Relaxed crystal structures

CaBeSi2N4 (I-4), relaxed in r2SCAN:
{"group": "I-4", "cell": {"a": 4.668, "c": 7.589}, "sites": [["Ca", "2a", 0, 0, 0], ["Be", "2c", 0, 0.5, 0.25], ["Si", "2b", 0, 0, 0.5], ["Si", "2d", 0, 0.5, 0.75], ["N", "8g", 0.1904, 0.2176, 0.6443]]}
